Relaxed structures: F-43m ZnSe(100) on Pm-3m PbTiO3(100)

2 cells of ZnSe(100) on 2 of PbTiO3(100), with [001] along [011]; the film is strained by −1.6% and −1.6% in the plane and +1.8% along its normal. The learned potential PET-MAD placed the film on the substrate, for up to three pairs of terminations. DFT then relaxed up to 6 Å on each side of the interface, with the rest of the substrate held and the rest of the film rigid, and the same atoms of each slab alone.

The interface (30 O, 10 Pb, 14 Se, 10 Ti and 14 Zn atoms), relaxed in r2SCAN+rVV10:
78
Lattice="3.9296 3.9296 0 -3.9296 3.9296 0 0 0 51.2" pbc="T T F"
O 1.829 1.958 6.693
Pb -3.491 3.977 6.707
Pb 0.438 3.977 6.707
O 1.829 5.888 6.693
O -0.039 1.934 8.614
Ti -1.837 1.986 8.567
O -2.087 3.921 8.576
O 1.842 3.921 8.576
Ti -1.837 5.916 8.567
O -0.039 5.864 8.614
O 1.879 1.951 10.589
Pb -3.72 3.962 10.622
Pb 0.21 3.962 10.622
O 1.879 5.88 10.589
Ti -1.965 1.965 12.55
O 0 1.965 12.55
Ti 1.965 1.965 12.55
O -1.965 3.93 12.55
O 1.965 3.93 12.55
O 0 5.894 12.55
Pb 0 0 14.515
O -1.965 1.965 14.515
O 1.965 1.965 14.515
Pb 0 3.93 14.515
Ti -1.965 1.965 16.48
O 0 1.965 16.48
Ti 1.965 1.965 16.48
O -1.965 3.93 16.48
O 1.965 3.93 16.48
O 0 5.894 16.48
Pb 0 0 18.444
O -1.965 1.965 18.444
O 1.965 1.965 18.444
Pb 0 3.93 18.444
O -0.027 2.021 20.436
O -1.996 3.97 20.39
O 1.926 3.97 20.388
Ti -1.91 5.821 20.38
Ti 2.015 5.823 20.385
O -0.026 5.958 20.364
O 2.013 2.045 22.384
Pb 0.071 3.81 22.449
O 1.861 5.959 22.381
Pb 0.047 7.683 22.461
O -0.005 2.009 24.192
O -1.971 3.987 24.305
O 1.937 3.996 24.308
Ti -2.007 5.771 24.254
Ti 2.058 5.779 24.254
O -0.021 5.987 24.432
Zn -0.004 6.093 26.373
Se -1.731 2.091 27.078
Se 1.721 2.09 27.08
Zn -1.954 4.066 28.516
Zn 1.954 4.064 28.514
Se -0.001 0.103 29.95
Se 0 4.061 29.964
Zn 0.001 2.076 31.381
Zn 0.001 6.017 31.401
Se -1.964 2.084 32.825
Se 1.966 2.084 32.825
Zn -1.964 4.048 34.262
Zn 1.966 4.048 34.262
Se 0.001 0.119 35.699
Se 0.001 4.048 35.699
Zn 0.001 2.084 37.136
Zn 0.001 6.013 37.136
Se -1.964 2.084 38.573
Se 1.966 2.084 38.573
Zn -1.964 4.048 40.01
Zn 1.966 4.048 40.01
Se 0.012 0.117 41.445
Se -0.012 4.048 41.446
Zn 0.001 2.083 42.895
Zn 0.001 6.013 42.899
Se 1.964 2.353 44.384
Se 1.968 5.751 44.385
Zn -1.969 4.052 44.522

The strained slab of F-43m ZnSe(100) alone (14 Se and 14 Zn atoms), relaxed in r2SCAN+rVV10:
28
Lattice="3.9296 3.9296 0 -3.9296 3.9296 0 0 0 30.72" pbc="T T F"
Zn -0.003 6.022 6.54
Se -1.702 2.088 6.677
Se 1.697 2.089 6.679
Zn -1.963 4.054 8.165
Zn 1.964 4.054 8.166
Se 0.001 0.106 9.618
Se 0 4.071 9.62
Zn 0.005 2.088 11.04
Zn 0.005 6.02 11.062
Se -1.96 2.088 12.483
Se 1.969 2.089 12.483
Zn -1.961 4.053 13.92
Zn 1.969 4.053 13.92
Se 0.004 0.124 15.357
Se 0.004 4.053 15.357
Zn 0.004 2.088 16.794
Zn 0.004 6.018 16.794
Se -1.96 2.088 18.231
Se 1.969 2.089 18.231
Zn -1.961 4.053 19.668
Zn 1.969 4.053 19.668
Se 0.016 0.122 21.103
Se -0.008 4.053 21.104
Zn 0.005 2.088 22.554
Zn 0.005 6.018 22.557
Se 1.968 2.358 24.043
Se 1.971 5.756 24.043
Zn -1.965 4.057 24.18

The interface (30 O, 10 Pb, 14 Se, 10 Ti and 14 Zn atoms), relaxed in r2SCAN+rVV10:
78
Lattice="3.9296 3.9296 0 -3.9296 3.9296 0 0 0 51.2" pbc="T T F"
O 0.057 2.022 6.6
O -1.902 3.98 6.604
O 2.028 3.98 6.604
O 0.057 5.951 6.6
Ti 1.885 1.895 6.744
Ti 1.885 5.824 6.744
Pb -0.122 3.829 8.435
Pb 3.807 3.829 8.435
O -1.912 2.011 8.568
O -1.912 5.941 8.568
Ti 1.895 1.903 10.589
O 0.043 2.012 10.567
O -1.908 3.965 10.568
O 2.021 3.965 10.568
Ti 1.895 5.833 10.589
O 0.042 5.941 10.567
Pb 0 0 12.509
O -1.965 1.965 12.509
O 1.965 1.965 12.509
Pb 0 3.93 12.509
Ti -1.965 1.965 14.474
O 0 1.965 14.474
Ti 1.965 1.965 14.474
O -1.965 3.93 14.474
O 1.965 3.93 14.474
O 0 5.894 14.474
Pb 0 0 16.439
O -1.965 1.965 16.439
O 1.965 1.965 16.439
Pb 0 3.93 16.439
Ti -1.965 1.965 18.403
O 0 1.965 18.403
Ti 1.965 1.965 18.403
O -1.965 3.93 18.403
O 1.965 3.93 18.403
O 0 5.894 18.403
Pb 0.057 3.789 20.34
Pb 0.035 7.715 20.342
O -1.979 2.026 20.381
O 1.942 2.035 20.363
O 1.667 3.994 22.306
O -0.003 6.221 22.324
O -0.027 1.813 22.417
O -1.741 3.949 22.385
Ti -1.912 5.768 22.372
Ti 1.996 5.794 22.353
O 2.014 2.191 24.192
Pb 0.148 3.599 24.26
O 1.851 5.904 24.348
Pb -0.009 7.503 24.327
Zn 1.988 5.824 26.315
Se 0.221 1.938 27.148
Se -0.18 5.868 27.161
Zn 0.011 3.888 28.626
Zn 0.028 7.824 28.626
Se 1.984 3.929 30.05
Se -1.945 3.911 30.062
Zn -1.945 1.952 31.497
Zn -1.944 5.89 31.485
Se 0.02 1.953 32.925
Se 0.02 5.883 32.925
Zn -3.909 3.918 34.361
Zn 0.02 3.918 34.361
Se -1.944 3.918 35.798
Se 1.985 3.918 35.798
Zn -1.944 1.953 37.235
Zn -1.944 5.883 37.235
Se 0.02 1.953 38.672
Se 0.02 5.883 38.672
Zn -3.909 3.918 40.109
Zn 0.02 3.918 40.109
Se -1.933 3.916 41.544
Se 1.973 3.918 41.546
Zn -1.944 1.953 42.998
Zn -1.944 5.882 42.995
Se 0.023 1.691 44.484
Se 0.019 6.152 44.484
Zn 0.016 3.922 44.621

The interface (30 O, 10 Pb, 14 Se, 10 Ti and 14 Zn atoms), relaxed in r2SCAN+rVV10:
78
Lattice="3.9296 3.9296 0 -3.9296 3.9296 0 0 0 56" pbc="T T F"
O 0.057 2.022 7.443
O -1.902 3.98 7.447
O 2.028 3.98 7.447
O 0.057 5.951 7.443
Ti 1.885 1.895 7.587
Ti 1.885 5.824 7.587
Pb -0.122 3.829 9.279
Pb 3.807 3.829 9.279
O -1.912 2.011 9.412
O -1.912 5.941 9.412
Ti 1.895 1.903 11.432
O 0.043 2.012 11.41
O -1.908 3.965 11.412
O 2.021 3.965 11.412
Ti 1.895 5.833 11.432
O 0.042 5.941 11.41
Pb 0 0 13.352
O -1.965 1.965 13.352
O 1.965 1.965 13.352
Pb 0 3.93 13.352
Ti -1.965 1.965 15.317
O 0 1.965 15.317
Ti 1.965 1.965 15.317
O -1.965 3.93 15.317
O 1.965 3.93 15.317
O 0 5.894 15.317
Pb 0 0 17.282
O -1.965 1.965 17.282
O 1.965 1.965 17.282
Pb 0 3.93 17.282
Ti -1.965 1.965 19.247
O 0 1.965 19.247
Ti 1.965 1.965 19.247
O -1.965 3.93 19.247
O 1.965 3.93 19.247
O 0 5.894 19.247
Pb 0.089 0.092 21.162
O 1.905 1.949 21.221
Pb 0.093 4.018 21.16
O 1.948 5.841 21.221
O -2.374 3.908 23.123
O -0.028 5.496 23.121
Ti -1.872 2.074 23.228
Ti -1.862 5.988 23.232
O -0.02 2.267 23.312
O 2.255 3.913 23.312
Pb -3.616 4.09 25.116
Pb 0.167 4.246 25.1
O -1.836 5.609 25.087
O 1.685 6.032 25.081
Se -1.771 3.485 28.011
Zn -1.811 2.026 29.776
Zn -1.808 4.974 29.754
Se 0.165 1.549 31.116
Se 0.152 5.482 31.118
Zn 0.189 3.516 32.563
Zn 0.137 7.448 32.568
Se -1.801 3.517 33.986
Se 2.126 3.518 34.011
Zn -1.802 5.483 35.433
Zn 2.127 5.483 35.433
Se 0.162 1.553 36.87
Se 0.162 5.483 36.87
Zn 0.162 3.518 38.307
Zn 0.162 7.447 38.307
Se -1.802 3.518 39.744
Se 2.127 3.518 39.744
Zn -1.802 5.483 41.181
Zn 2.127 5.483 41.181
Se 0.162 1.553 42.618
Se 0.162 5.483 42.618
Zn 0.163 7.467 44.048
Zn 0.165 3.498 44.052
Se -1.804 3.522 45.503
Se 2.131 3.519 45.505
Zn -1.324 5.486 46.858
Zn 1.65 5.49 46.855
Se 0.167 5.473 48.595

The strained slab of F-43m ZnSe(100) alone (14 Se and 14 Zn atoms), relaxed in r2SCAN+rVV10:
28
Lattice="3.9296 3.9296 0 -3.9296 3.9296 0 0 0 33.6" pbc="T T F"
Se -1.816 3.534 6.493
Zn -1.81 2.065 8.248
Zn -1.81 5.005 8.247
Se 0.155 1.571 9.605
Se 0.154 5.5 9.606
Zn 0.183 3.536 11.055
Zn 0.13 7.466 11.055
Se -1.808 3.535 12.476
Se 2.122 3.535 12.502
Zn -1.805 5.5 13.922
Zn 2.125 5.5 13.922
Se 0.16 1.57 15.359
Se 0.16 5.5 15.359
Zn 0.16 3.535 16.796
Zn 0.16 7.465 16.796
Se -1.805 3.535 18.233
Se 2.125 3.535 18.233
Zn -1.805 5.5 19.67
Zn 2.125 5.5 19.67
Se 0.16 1.57 21.107
Se 0.16 5.5 21.107
Zn 0.162 3.516 22.541
Zn 0.161 7.484 22.538
Se -1.806 3.539 23.992
Se 2.129 3.537 23.994
Zn -1.326 5.503 25.348
Zn 1.648 5.507 25.344
Se 0.164 5.491 27.084
